Relaxed point defects in MgSnAs2 (I-42d)

Each is one defect in a periodic cell, named by the atoms that it adds and removes. Nearby atoms may have rearranged, and its site needn't be the most stable one. Unless it was free, the lattice is the bulk crystal's, which may come from another functional.

One As vacancy (As23Mg12Sn12, charge +3), relaxed in r2SCAN+rVV10:
47
Lattice="3.0359 -9.1078 -5.9356 3.0359 9.1078 -5.9356 9.1078 -3.0359 5.9356" pbc="T T T"
Mg 6.088 -3.084 -8.979
Mg 5.803 3.282 -8.675
Sn 9.35 -0.382 -8.539
As 4.45 -4.525 -7.466
As 4.575 1.435 -7.442
As 7.518 -1.634 -7.326
Sn 6.324 -5.72 -6.277
Sn 6.092 0.026 -5.872
Sn 12.18 -0.003 -5.861
Mg 9.11 3.039 -5.908
Sn 6.05 6.026 -5.929
Mg 9.167 -3.118 -5.845
As 4.527 -1.479 -4.46
As 4.564 4.494 -4.47
As 7.545 -4.597 -4.355
As 13.646 -4.583 -4.407
As 10.635 -1.51 -4.424
As 7.655 1.501 -4.435
Mg 9.137 -6.172 -2.989
Sn 12.104 -3.07 -2.969
Sn 6.022 -2.963 -2.969
Mg 2.998 0.034 -3.01
Sn 6.152 3.05 -3.006
Mg 9.138 -0.004 -2.925
As 10.614 -10.57 -1.502
As 10.546 -4.559 -1.523
As 4.596 -4.55 -1.477
As 1.574 -1.505 -1.483
As 7.554 -1.484 -1.488
As 4.557 1.531 -1.547
As 10.686 1.525 -1.499
As 7.618 4.564 -1.477
As 7.597 -7.607 -1.438
Mg 11.879 5.837 -0.235
Mg 12.123 -5.957 -0.038
Sn 9.056 -3.031 -0.037
Mg 12.168 -0.041 -0.05
Mg 6.093 0.078 -0.021
Sn 9.146 3.015 -0.032
As 10.651 -7.498 1.439
As 4.532 -1.467 1.416
As 10.632 -1.543 1.405
As 7.565 -4.522 1.48
As 7.622 1.52 1.451
Sn 9.118 -0.054 2.866
Sn 9.102 -6.019 2.952
Mg 6.068 -3.009 2.955

One As vacancy (As23Mg12Sn12, charge -3), loosely relaxed in r2SCAN+rVV10:
47
Lattice="3.0359 -9.1078 -5.9356 3.0359 9.1078 -5.9356 9.1078 -3.0359 5.9356" pbc="T T T"
Sn 8.437 0.278 -9.111
Mg 6.084 -2.989 -8.979
As 4.565 -4.465 -7.516
As 4.676 1.486 -7.506
As 7.571 -1.577 -7.392
Mg 3.108 3.015 -6.029
Mg 9.151 -3.03 -5.934
Sn 6.053 -0.098 -5.907
Sn 5.721 -6.152 -5.777
Mg 3.326 -8.856 -5.619
As 13.702 -4.482 -4.553
As 7.56 -4.555 -4.545
As 10.699 -1.5 -4.485
As 7.585 1.502 -4.468
As 4.569 4.546 -4.503
As 4.483 -1.536 -4.37
Mg 3.392 -6.342 -3.151
Mg 8.959 -6.103 -2.954
Sn 6.113 -3.075 -2.981
Sn 12.159 -3.065 -2.996
Mg 9.122 -0.022 -2.992
Sn 6.038 3.018 -2.959
Mg 3.019 0.047 -2.882
As 7.489 -7.816 -1.638
As 10.814 -10.741 -1.451
As 4.63 -4.654 -1.501
As 10.594 -4.579 -1.5
As 10.656 1.525 -1.519
As 7.619 4.565 -1.537
As 7.545 -1.476 -1.446
As 4.469 1.619 -1.39
As 1.507 -1.42 -1.315
Sn 9.224 -9.069 -0.097
Mg 6.201 -6.198 -0.075
Mg 12.138 -6.111 -0.003
Sn 3.115 -3.029 -0.012
Sn 9.11 -3.023 -0.005
Sn 9.109 3.031 -0.013
Mg 5.92 -0.003 0.056
As 10.666 -1.487 1.446
As 7.605 -4.58 1.475
As 7.533 1.523 1.476
As 10.786 -7.691 1.582
As 4.32 -1.369 1.626
Mg 6.081 -2.937 2.941
Sn 9.237 -6.039 3.007
Sn 9.11 0.035 2.955

One As vacancy (As23Mg12Sn12, charge +1), relaxed in r2SCAN+rVV10:
47
Lattice="3.0359 -9.1078 -5.9356 3.0359 9.1078 -5.9356 9.1078 -3.0359 5.9356" pbc="T T T"
Mg 6.117 -3.132 -8.756
Mg 5.866 3.255 -8.801
As 7.62 -1.346 -7.562
As 4.552 1.527 -7.452
As 4.613 -4.73 -7.27
Mg 9.09 -2.987 -6.057
Mg 3.102 -3.033 -5.996
Sn 6.097 0.035 -5.956
Mg 3.039 3.032 -5.931
Mg 9.101 3.035 -5.926
Sn 6.079 6.045 -5.913
Sn 6.038 -6.353 -5.695
As 7.568 -4.549 -4.543
As 4.576 -1.504 -4.491
As 10.597 -1.51 -4.503
As 7.579 1.538 -4.427
As 4.546 4.535 -4.419
As 13.665 -4.651 -4.326
Sn 6.057 -8.877 -3.192
Mg 9.139 -5.992 -3.02
Sn 6.11 -3.017 -3.015
Sn 12.121 -3.013 -3
Mg 3.082 0.01 -2.984
Mg 9.128 0.019 -2.989
Sn 6.049 3.019 -2.912
Mg 9.079 6.094 -2.945
As 7.586 -7.507 -1.554
As 10.627 -10.618 -1.463
As 4.59 -4.546 -1.515
As 10.662 -4.548 -1.495
As 1.569 -1.518 -1.488
As 7.652 -1.538 -1.519
As 10.647 1.518 -1.485
As 7.607 4.534 -1.463
As 4.576 1.441 -1.414
Sn 9.055 -9.091 -0.056
Mg 11.936 5.828 -0.123
Sn 9.132 -3.05 -0.003
Mg 6.151 -0.067 -0.013
Sn 9.11 2.996 0.026
As 10.583 -7.521 1.384
As 7.56 -4.514 1.483
As 4.54 -1.487 1.473
As 10.648 -1.533 1.486
As 7.598 1.487 1.519
Sn 9.085 -6.034 2.961
Sn 9.152 -0.019 2.987

One As vacancy (As23Mg12Sn12, charge -1), loosely relaxed in r2SCAN+rVV10:
47
Lattice="3.0359 -9.1078 -5.9356 3.0359 9.1078 -5.9356 9.1078 -3.0359 5.9356" pbc="T T T"
Mg 6.137 -2.976 -8.917
Sn 8.742 0.182 -8.942
Mg 6.141 2.985 -8.864
As 4.558 -4.467 -7.527
As 4.626 1.46 -7.416
As 7.653 -1.603 -7.313
Sn 5.61 -6.33 -5.958
Sn 12.114 -0.038 -5.951
Mg 3.294 -8.873 -5.897
Mg 9.049 -3.222 -5.852
Sn 6.1 -0.105 -5.894
Mg 3.102 3.025 -5.949
As 7.356 -4.767 -4.547
As 13.804 -4.426 -4.513
As 4.589 4.559 -4.452
As 10.604 -1.582 -4.447
As 4.498 -1.548 -4.429
As 7.598 1.504 -4.447
Mg 9.016 -6.087 -3.025
Sn 6.083 -3.091 -3.016
Sn 12.175 -3.059 -2.983
Mg 3.069 0.048 -2.97
Mg 9.111 -0.014 -2.966
Sn 6.077 3.021 -2.942
As 10.716 -10.59 -1.477
As 7.577 -7.665 -1.535
As 4.613 -4.588 -1.461
As 10.586 -4.568 -1.534
As 7.549 -1.521 -1.488
As 10.687 1.512 -1.506
As 4.499 1.577 -1.452
As 7.636 4.583 -1.503
As 1.605 -1.495 -1.434
Mg 12.131 -6.086 -0.065
Mg 6.16 -6.127 0.006
Sn 3.12 -3.032 0.048
Sn 9.118 -3.014 -0.017
Mg 5.989 0.011 -0.015
Sn 9.209 3.1 -0.04
As 7.589 1.598 1.378
As 10.684 -7.655 1.474
As 7.622 -4.542 1.507
As 10.627 -1.48 1.473
As 4.457 -1.389 1.582
Sn 9.089 0.115 2.905
Sn 9.189 -6.053 2.986
Mg 6.083 -2.948 2.965

One As vacancy (As23Mg12Sn12, charge +2, atomic moments summing to 0.5 μB), relaxed in r2SCAN+rVV10:
47
Lattice="3.0359 -9.1078 -5.9356 3.0359 9.1078 -5.9356 9.1078 -3.0359 5.9356" pbc="T T T"
Mg 6.118 -3.105 -8.871
Sn 9.227 -0.081 -8.824
Mg 5.863 3.252 -8.761
As 4.541 -4.609 -7.405
As 7.576 -1.491 -7.434
As 4.569 1.487 -7.447
Sn 6.082 -6.11 -5.955
Mg 9.145 -3.049 -5.968
Mg 3.054 3.012 -5.953
Sn 6.087 0.024 -5.909
Sn 12.13 -0.003 -5.919
Mg 9.107 3.039 -5.899
Sn 6.082 6.027 -5.939
As 7.554 -4.56 -4.487
As 4.546 -1.51 -4.487
As 10.61 -1.515 -4.455
As 4.563 4.523 -4.455
As 13.658 -4.614 -4.363
As 7.602 1.52 -4.42
Mg 9.124 -6.04 -3.013
Sn 6.08 -2.993 -3.004
Sn 12.117 -3.04 -2.975
Mg 3.035 0.015 -3.02
Mg 9.132 0.014 -2.954
Sn 6.079 3.039 -2.949
Mg 9.099 6.1 -2.936
As 10.632 -10.594 -1.466
As 7.609 -7.536 -1.484
As 4.612 -4.556 -1.506
As 10.605 -4.549 -1.5
As 1.58 -1.508 -1.484
As 7.606 -1.513 -1.509
As 4.55 1.472 -1.498
As 10.665 1.518 -1.482
As 7.616 4.538 -1.472
Mg 12.162 -6.036 -0.066
Mg 11.947 5.855 -0.146
Sn 9.091 -3.034 -0.016
Mg 6.119 0.012 -0.042
Sn 9.129 3.003 0.007
As 10.606 -7.506 1.418
As 4.572 -1.497 1.424
As 7.563 -4.512 1.494
As 10.622 -1.524 1.452
As 7.585 1.515 1.482
Sn 9.115 -0.015 2.928
Sn 9.091 -6.024 2.975

One As vacancy (As23Mg12Sn12, charge -2, atomic moments summing to 0.4 μB), relaxed in r2SCAN+rVV10:
47
Lattice="3.0359 -9.1078 -5.9356 3.0359 9.1078 -5.9356 9.1078 -3.0359 5.9356" pbc="T T T"
Mg 6.099 -2.974 -8.966
Sn 8.626 0.202 -9.019
As 4.559 -4.445 -7.524
As 4.678 1.497 -7.497
As 7.603 -1.601 -7.353
Mg 3.108 3.01 -6.006
Mg 9.115 -3.116 -5.9
Sn 6.068 -0.089 -5.916
Sn 5.662 -6.182 -5.825
Mg 3.317 -8.862 -5.715
As 7.483 -4.627 -4.53
As 13.734 -4.455 -4.547
As 10.645 -1.537 -4.46
As 7.575 1.509 -4.457
As 4.565 4.544 -4.482
As 4.495 -1.529 -4.4
Mg 3.327 -6.32 -3.166
Mg 8.998 -6.082 -2.977
Sn 6.103 -3.064 -2.99
Sn 12.174 -3.053 -2.99
Mg 9.103 -0.012 -2.984
Mg 3.041 0.046 -2.916
Sn 6.031 3.012 -2.94
As 7.543 -7.734 -1.571
As 10.767 -10.661 -1.454
As 4.608 -4.649 -1.533
As 10.596 -4.554 -1.508
As 7.542 -1.482 -1.452
As 10.664 1.512 -1.514
As 7.621 4.558 -1.524
As 1.551 -1.463 -1.365
As 4.453 1.606 -1.39
Sn 9.151 -9.113 -0.038
Mg 6.164 -6.151 -0.033
Mg 12.132 -6.084 -0.031
Sn 3.114 -3.069 -0.002
Sn 9.113 -3.007 -0.004
Mg 5.941 0.009 0.032
Sn 9.144 3.051 -0.021
As 7.549 1.551 1.442
As 10.743 -7.675 1.528
As 7.617 -4.561 1.492
As 10.652 -1.48 1.465
As 4.391 -1.42 1.588
Sn 9.103 0.078 2.939
Sn 9.21 -6.053 3.001
Mg 6.089 -2.958 2.964

One Mg vacancy (As24Mg11Sn12, charge -2), loosely relaxed in r2SCAN+rVV10:
47
Lattice="3.0359 -9.1078 -5.9356 3.0359 9.1078 -5.9356 9.1078 -3.0359 5.9356" pbc="T T T"
Mg 6.022 -2.918 -9.051
As 4.582 -4.504 -7.496
As 4.548 1.525 -7.454
As 7.567 -1.516 -7.446
Mg 9.104 -3.036 -5.968
Sn 5.998 -6.083 -5.941
Mg 3.043 -3.06 -5.947
Sn 6.039 -0.003 -5.942
Mg 3.039 3.029 -5.938
As 4.423 -7.812 -4.748
As 13.799 -4.327 -4.718
As 7.569 -4.558 -4.477
As 7.582 1.515 -4.456
As 4.567 4.563 -4.455
As 4.502 -1.502 -4.405
As 10.61 -1.525 -4.448
Mg 3.09 -6.197 -3.122
Sn 6.013 -9.053 -3.047
Mg 9.094 -6.075 -2.979
Sn 6.06 -3.05 -2.97
Sn 12.192 -3.095 -3.045
Mg 9.1 -0.007 -2.968
Sn 6.068 3.039 -2.958
Mg 2.912 -0.061 -2.83
As 7.582 -7.604 -1.498
As 4.536 -4.612 -1.529
As 10.631 -4.56 -1.497
As 7.579 -1.526 -1.464
As 4.536 1.521 -1.474
As 10.627 1.507 -1.496
As 7.623 4.538 -1.474
As 10.864 -10.728 -1.208
As 1.33 -1.418 -1.19
Sn 9.129 -9.155 -0.036
Mg 6.095 -6.061 0.011
Sn 3.051 -3.017 -0.023
Sn 9.124 -3.045 0.023
Mg 6.045 -0.001 0.031
Sn 9.182 3.06 0.042
As 10.621 -7.601 1.483
As 7.607 -4.558 1.537
As 10.637 -1.515 1.519
As 7.604 1.526 1.484
As 4.594 -1.556 1.561
Sn 9.195 -6.041 3.044
Sn 9.052 -0.034 3.028
Mg 6.21 -2.972 3.112

One Mg vacancy (As24Mg11Sn12, charge -1, atomic moments summing to 0.5 μB), relaxed in r2SCAN+rVV10:
47
Lattice="3.0359 -9.1078 -5.9356 3.0359 9.1078 -5.9356 9.1078 -3.0359 5.9356" pbc="T T T"
Mg 6.041 -2.921 -9.053
As 4.602 -4.491 -7.478
As 7.565 -1.507 -7.456
As 4.545 1.528 -7.452
Mg 9.104 -3.023 -5.967
Sn 6.017 -6.081 -5.915
Mg 3.043 -3.056 -5.941
Sn 6.033 -0.006 -5.944
Sn 12.153 -0.025 -5.936
As 4.429 -7.796 -4.737
As 13.786 -4.308 -4.725
As 7.584 -4.541 -4.471
As 7.577 1.509 -4.459
As 4.569 4.558 -4.462
As 4.513 -1.512 -4.407
As 10.614 -1.523 -4.438
Mg 3.089 -6.193 -3.099
Sn 6.011 -9.045 -3.032
Mg 9.108 -6.066 -2.98
Sn 6.06 -3.054 -2.956
Sn 12.19 -3.094 -3.027
Mg 9.092 -0.002 -2.961
Sn 6.064 3.026 -2.955
Mg 2.942 -0.05 -2.85
Mg 9.181 6.058 -2.881
As 7.595 -7.595 -1.501
As 4.542 -4.622 -1.519
As 10.635 -4.563 -1.49
As 7.583 -1.525 -1.462
As 4.537 1.521 -1.463
As 10.626 1.515 -1.498
As 7.599 4.526 -1.461
As 10.749 -10.724 -1.31
As 1.366 -1.417 -1.233
Mg 6.092 -6.073 0.019
Sn 3.049 -3.027 -0.028
Sn 9.122 -3.048 0.021
Mg 6.059 -0.004 0.031
Mg 12.141 -0.002 -0.007
Sn 9.177 3.055 0.049
As 10.632 -7.601 1.496
As 7.62 -4.578 1.527
As 4.57 -1.537 1.544
As 10.638 -1.517 1.518
As 7.61 1.51 1.502
Sn 9.202 -6.04 3.049
Sn 9.102 -0.023 3.041

One Sn vacancy (As24Mg12Sn11, charge -4), relaxed in r2SCAN+rVV10:
47
Lattice="3.0359 -9.1078 -5.9356 3.0359 9.1078 -5.9356 9.1078 -3.0359 5.9356" pbc="T T T"
Mg 6.102 -0.014 -11.817
Sn 9.07 -0.171 -8.8
Mg 6.195 -2.878 -8.729
Mg 5.952 2.882 -8.716
As 4.558 -4.531 -7.399
As 7.424 -1.222 -7.164
As 4.675 1.289 -7.129
Mg 8.951 -2.954 -6.029
Mg 3.127 3.03 -6.038
Sn 6.069 -6.13 -5.935
Sn 12.118 -0.008 -5.908
Sn 6.087 6.032 -5.93
Mg 3.093 -2.947 -5.833
Mg 9.038 2.888 -5.83
As 4.818 -1.399 -4.71
As 7.286 1.366 -4.709
As 10.554 -1.526 -4.471
As 4.574 -7.616 -4.365
As 7.566 -4.572 -4.446
As 13.655 -4.51 -4.353
As 4.515 4.611 -4.388
Mg 3.184 -0.122 -3.165
Mg 8.956 0.135 -3.166
Sn 5.901 -3.024 -3.07
Sn 6.198 3.003 -3.083
Mg 9.111 -6.073 -2.984
Mg 9.107 6.052 -2.976
Sn 12.19 -2.839 -2.854
As 7.583 -1.545 -1.602
As 4.557 1.525 -1.574
As 10.639 -10.639 -1.469
As 7.605 -7.602 -1.506
As 10.643 -4.552 -1.515
As 1.573 -1.481 -1.507
As 10.577 1.513 -1.509
As 4.568 -4.637 -1.445
As 7.556 4.605 -1.441
Sn 9.09 -3.029 -0.061
Mg 6.095 0.002 -0.109
Sn 9.141 3.11 0.009
As 4.616 -1.509 1.43
As 10.657 -1.521 1.437
As 10.676 -7.626 1.511
As 7.598 -4.585 1.465
As 7.609 1.512 1.454
Sn 9.134 -6.085 2.979
Sn 9.148 -0.014 2.961

One Sn vacancy (As24Mg12Sn11, charge -3, atomic moments summing to 0.5 μB), loosely relaxed in r2SCAN+rVV10:
47
Lattice="3.0359 -9.1078 -5.9356 3.0359 9.1078 -5.9356 9.1078 -3.0359 5.9356" pbc="T T T"
Mg 6.128 -2.915 -8.774
Sn 9.039 -0.114 -8.826
Mg 6.04 2.923 -8.777
As 4.542 -4.534 -7.399
As 7.319 -1.199 -7.2
As 4.777 1.271 -7.201
Sn 6.089 -6.108 -5.963
Mg 8.94 -2.912 -5.959
Mg 3.145 2.987 -5.953
Sn 12.128 -0.005 -5.922
Sn 6.081 6.038 -5.931
Mg 3.09 -2.966 -5.813
Mg 9.049 2.908 -5.816
As 4.809 -1.41 -4.708
As 7.307 1.392 -4.685
As 4.579 -7.595 -4.422
As 7.561 -4.558 -4.444
As 13.661 -4.535 -4.416
As 10.585 -1.502 -4.434
As 4.534 4.599 -4.379
Mg 3.188 -0.134 -3.151
Sn 5.905 -3.012 -3.062
Mg 8.955 0.139 -3.129
Sn 6.205 3.007 -3.058
Mg 9.108 -6.07 -2.985
Mg 9.1 6.053 -2.973
Sn 12.212 -2.929 -2.894
Sn 12.162 3.024 -2.95
As 7.571 -1.541 -1.583
As 4.563 1.522 -1.574
As 10.637 -10.636 -1.487
As 7.591 -7.594 -1.5
As 10.649 -4.568 -1.503
As 1.573 -1.489 -1.51
As 10.611 1.48 -1.493
As 4.585 -4.616 -1.431
As 7.537 4.631 -1.426
Sn 9.088 -3.032 -0.064
Mg 6.074 -0.004 -0.084
Mg 0.033 -0.006 0.018
Sn 9.12 3.08 -0.008
As 10.658 -7.631 1.523
As 7.6 -4.577 1.472
As 4.579 -1.508 1.462
As 10.652 -1.55 1.452
As 7.599 1.507 1.457
Sn 9.148 -0.012 2.952

One interstitial As atom (As25Mg12Sn12, charge +1), loosely relaxed in r2SCAN+rVV10:
49
Lattice="3.0359 -9.1078 -5.9356 3.0359 9.1078 -5.9356 9.1078 -3.0359 5.9356" pbc="T T T"
As 5.653 1.462 -10.55
Mg 6.143 -3.11 -8.955
As 4.629 1.419 -7.557
As 7.616 -1.554 -7.489
As 4.6 -4.5 -7.423
Mg 3.115 3.018 -6.077
Sn 6.199 -5.977 -6.024
Mg 3.062 -2.98 -5.958
Mg 9.179 -3.02 -6.013
Sn 6.141 -0.027 -5.982
As 7.711 -4.508 -4.494
As 4.614 -1.507 -4.481
As 10.694 -1.517 -4.52
As 7.644 1.509 -4.507
As 4.598 4.506 -4.53
As 13.442 -4.903 -4.392
As 4.919 -7.113 -4.044
Mg 9.115 -6.092 -2.983
Sn 12.102 -3.127 -3.024
Sn 6.155 -3.02 -3.02
Mg 3.086 0.03 -3.039
Mg 9.177 -0.004 -3.05
Sn 6.11 3.003 -3.029
Sn 6.163 -9.146 -2.943
Mg 2.901 -5.708 -2.827
Mg 9.21 6.123 -2.704
As 7.644 -1.469 -1.55
As 7.614 -7.566 -1.451
As 10.588 -4.563 -1.474
As 1.67 -1.498 -1.465
As 4.59 1.498 -1.517
As 10.656 1.514 -1.536
As 7.614 4.462 -1.475
As 4.672 -4.496 -1.447
As 10.894 -10.528 -1.234
Sn 9.102 -2.99 -0.022
Mg 6.042 -0.098 -0.047
Sn 8.953 2.781 -0.012
Mg 11.934 5.424 -0.039
Sn 9.155 -8.985 0.064
Mg 6.145 -6.027 0.051
Sn 3.16 -3.04 0.067
As 10.711 -1.502 1.397
As 10.572 -7.359 1.525
As 7.535 -4.378 1.544
As 4.677 -1.56 1.598
As 7.479 1.324 1.553
Sn 9.245 0.001 2.936
Sn 9.055 -5.908 2.994

One interstitial As atom (As25Mg12Sn12, charge +3), loosely relaxed in r2SCAN+rVV10:
49
Lattice="3.0359 -9.1078 -5.9356 3.0359 9.1078 -5.9356 9.1078 -3.0359 5.9356" pbc="T T T"
Mg 6.301 -2.863 -8.712
As 4.778 1.341 -7.553
As 4.53 -4.59 -7.531
As 7.796 -1.444 -7.29
Mg 3.196 2.739 -6.222
Sn 6.044 -6.089 -5.942
Sn 12.07 0.013 -5.888
Mg 9.14 -3.045 -5.772
Sn 6.182 -0.029 -5.85
As 4.522 4.472 -4.575
As 4.508 -7.582 -4.47
As 13.657 -4.719 -4.5
As 4.558 -1.512 -4.478
As 7.515 -4.558 -4.439
As 7.637 1.58 -4.385
As 10.684 -1.547 -4.329
Mg 3.086 0.056 -3.051
Sn 6.094 -9.01 -2.972
Mg 3.063 -6.016 -3.017
Mg 9.057 -6.038 -2.961
Sn 6.015 -3.039 -2.952
Sn 12.188 -3.146 -2.929
Mg 9.131 -0.017 -2.882
Sn 6.018 2.95 -2.893
As 1.489 -1.397 -1.594
As 10.6 -4.563 -1.468
As 7.537 -1.504 -1.493
As 7.469 4.647 -1.544
As 10.473 -10.723 -1.386
As 7.587 -7.535 -1.446
As 4.486 -4.533 -1.444
As 4.514 1.472 -1.436
As 10.69 1.577 -1.387
Sn 9.087 -2.991 -0.053
Sn 2.982 -2.886 -0.118
Sn 8.907 3.076 -0.097
Mg 6.058 -6.005 0.007
Mg 12.15 -6.035 -0.031
Mg 6.026 -0.056 0.025
Mg 12.136 6.04 0.01
As 10.641 -7.592 1.444
As 7.609 -4.51 1.478
As 4.468 -1.523 1.501
As 10.592 -1.402 1.493
As 7.513 1.514 1.491
As 11.082 1.489 1.454
Sn 9.156 -6.034 2.906
Mg 6.024 -3.046 2.893
Sn 8.891 -0.09 3.062

One interstitial As atom (As25Mg12Sn12, charge -1), loosely relaxed in r2SCAN+rVV10:
49
Lattice="3.0359 -9.1078 -5.9356 3.0359 9.1078 -5.9356 9.1078 -3.0359 5.9356" pbc="T T T"
Mg 5.965 -3.001 -9.106
Sn 9.111 -0.101 -8.952
Mg 6.077 2.936 -8.99
As 4.65 -4.609 -7.532
As 7.543 -1.586 -7.474
As 4.563 1.766 -7.166
Mg 3.188 -2.947 -6.189
Sn 12.159 -0.072 -5.96
Sn 6.137 0.03 -5.982
Sn 6.018 -6.161 -5.933
Mg 9.038 -3.014 -5.904
Mg 9.131 3.001 -5.907
Mg 3.022 3.224 -5.642
As 4.473 -7.814 -4.562
As 7.559 -4.613 -4.455
As 4.59 -1.504 -4.531
As 10.522 -1.419 -4.436
As 7.607 1.548 -4.403
As 4.726 4.645 -4.332
As 13.409 -4.223 -4.012
Mg 3.112 0.059 -3.08
Sn 6.064 -3.037 -3.011
Mg 9.068 0.093 -2.909
Sn 6.153 3.067 -2.877
Mg 9.147 5.962 -2.902
Mg 8.997 -6.031 -2.809
Sn 11.981 -2.645 -2.667
As 11.201 1.171 -1.95
As 4.612 -4.645 -1.558
As 1.709 -1.538 -1.606
As 7.527 -7.682 -1.453
As 7.561 -1.503 -1.481
As 4.573 1.51 -1.492
As 10.656 -10.774 -1.402
As 10.553 -4.432 -1.417
As 7.576 4.592 -1.343
Sn 3.152 -3.087 -0.061
As 11.162 2.733 -0.104
Mg 11.993 5.571 -0.055
Mg 6.052 0.007 0.012
Sn 9 -3.019 0.079
Sn 8.808 3.299 0.535
As 10.91 -7.665 1.145
As 4.656 -1.598 1.49
As 10.553 -1.48 1.491
As 7.636 -4.655 1.552
As 7.401 1.466 1.712
Sn 9.479 -6.152 2.692
Sn 9.051 -0.058 3.056

One interstitial As atom (As25Mg12Sn12, charge -3), relaxed in r2SCAN+rVV10:
49
Lattice="3.0359 -9.1078 -5.9356 3.0359 9.1078 -5.9356 9.1078 -3.0359 5.9356" pbc="T T T"
Mg 6.061 -3.118 -8.888
Sn 9.093 -0.087 -8.878
As 4.663 1.487 -7.53
As 4.783 -4.756 -7.398
As 7.626 -1.66 -7.363
Mg 3.109 2.997 -6.055
Mg 9.242 -3.283 -5.979
Mg 3.299 -3.165 -5.985
Sn 6.093 -0.043 -5.955
Sn 6.302 -6.171 -5.905
Sn 12.054 -0.21 -5.842
As 9.814 -6.6 -4.909
As 4.633 -7.626 -4.469
As 13.738 -4.592 -4.479
As 7.604 1.503 -4.474
As 4.571 4.558 -4.507
As 4.483 -1.438 -4.419
As 7.777 -4.668 -4.317
As 10.515 -1.659 -4.339
Mg 3.094 -6.059 -3.068
Sn 6.094 -3.036 -3.079
Sn 12.196 -3.119 -2.989
Mg 2.966 0.102 -2.963
Sn 6.09 3.039 -2.988
Mg 9.068 -0.012 -2.904
Mg 9.147 -6.184 -2.532
Sn 11.361 -8.223 -2.331
As 7.773 4.613 -1.734
As 10.681 1.54 -1.567
As 10.595 -10.652 -1.472
As 4.557 -4.532 -1.535
As 7.569 -1.584 -1.467
As 1.512 -1.533 -1.546
As 4.677 1.376 -1.535
As 10.812 -4.619 -1.407
As 7.474 -7.725 -1.314
Sn 9.303 -3.003 -0.083
Mg 6.035 -6.017 0.019
Sn 3.068 -3.007 -0.038
Mg 0.019 0.01 -0.038
Sn 9.099 3.008 0.007
Mg 6.385 0.125 0.114
As 8.968 0.367 1.146
As 10.646 -7.645 1.345
As 7.712 -4.515 1.352
As 4.598 -1.402 1.373
As 10.695 -1.447 1.413
Sn 9.154 -6.112 2.837
Mg 6.181 -2.935 2.758

One interstitial As atom (As25Mg12Sn12, charge +2, atomic moments summing to 0.5 μB), loosely relaxed in r2SCAN+rVV10:
49
Lattice="3.0359 -9.1078 -5.9356 3.0359 9.1078 -5.9356 9.1078 -3.0359 5.9356" pbc="T T T"
Mg 6.191 -2.74 -8.76
As 4.562 -4.599 -7.569
As 4.728 1.432 -7.497
As 7.766 -1.423 -7.319
Sn 6.052 -6.083 -5.969
Mg 3.125 2.656 -6.025
Mg 15.135 -3.016 -5.928
Sn 6.15 -0.018 -5.859
Sn 12.092 0.05 -5.932
Mg 9.056 3.029 -5.937
Mg 9.137 -3.006 -5.802
As 4.522 -7.566 -4.479
As 7.544 -4.559 -4.476
As 4.553 -1.545 -4.492
As 4.615 4.509 -4.504
As 13.587 -4.509 -4.432
As 10.6 -1.409 -4.365
As 7.631 1.533 -4.353
Sn 6.104 -9.011 -2.992
Mg 9.097 -6.056 -3.026
Mg 3.049 -6.014 -3.025
Sn 6.038 -3.058 -2.975
Mg 3.036 -0.034 -3.033
Mg 9.063 6.057 -3.004
Sn 12.1 -2.977 -2.937
Sn 6.037 2.93 -2.868
Mg 9.117 0.011 -2.783
As 7.599 -7.507 -1.494
As 10.606 -4.565 -1.527
As 4.507 -4.549 -1.466
As 7.556 -1.58 -1.463
As 1.466 -1.44 -1.522
As 4.491 1.438 -1.463
As 7.485 4.622 -1.506
As 10.513 -10.662 -1.446
As 10.734 1.578 -1.313
Mg 12.17 -6.046 -0.102
Sn 3.017 -2.918 -0.097
Sn 9.024 -3.161 -0.014
Mg 6.046 -0.064 -0.008
Sn 8.978 3.128 -0.023
As 10.661 -7.563 1.417
As 7.548 1.498 1.443
As 11.26 1.57 1.423
As 7.522 -4.627 1.526
As 10.53 -1.631 1.459
As 4.508 -1.52 1.498
Sn 9.157 -6.073 2.936
Sn 8.984 -0.107 2.949

One interstitial As atom (As25Mg12Sn12, charge -2, atomic moments summing to 0.5 μB), loosely relaxed in r2SCAN+rVV10:
49
Lattice="3.0359 -9.1078 -5.9356 3.0359 9.1078 -5.9356 9.1078 -3.0359 5.9356" pbc="T T T"
Mg 6.064 -3.099 -8.938
Sn 9.08 -0.085 -8.891
As 4.681 1.455 -7.574
As 7.616 -1.661 -7.387
As 4.729 -4.601 -7.336
Mg 3.157 2.973 -6.106
Mg 9.209 -3.25 -5.961
Sn 6.111 -0.033 -5.969
Sn 6.219 -6.135 -5.892
Mg 3.254 -3.065 -5.906
Sn 12.049 -0.172 -5.865
Mg 9.05 3.114 -5.906
As 9.918 -6.807 -4.744
As 4.596 -7.64 -4.483
As 13.724 -4.594 -4.535
As 7.605 1.514 -4.471
As 4.565 4.532 -4.519
As 10.535 -1.647 -4.363
As 4.509 -1.381 -4.39
As 7.672 -4.605 -4.308
Mg 3.086 -6.048 -3.086
Sn 12.192 -3.135 -3.019
Sn 6.076 -2.986 -3.039
Sn 6.09 3.04 -2.987
Mg 9.092 -0.002 -2.939
Mg 3.037 0.114 -2.859
Sn 11.4 -8.199 -2.466
Mg 8.963 -6.059 -2.53
As 10.735 1.521 -1.621
As 7.754 4.536 -1.629
As 10.586 -10.567 -1.529
As 10.787 -4.647 -1.457
As 4.545 -4.524 -1.544
As 7.624 -1.576 -1.476
As 1.508 -1.524 -1.549
As 4.711 1.447 -1.432
As 7.432 -7.716 -1.311
Sn 9.32 -3.036 -0.081
Sn 3.044 -3.013 -0.041
Sn 9.159 2.893 0.008
Mg 6.384 0.002 0.153
As 9.107 0.232 1.104
As 10.645 -7.63 1.327
As 7.696 -4.498 1.363
As 4.582 -1.465 1.413
As 10.823 -1.539 1.373
Sn 9.169 -6.089 2.808
Mg 6.143 -2.991 2.834
Mg 9.096 -2.998 5.838
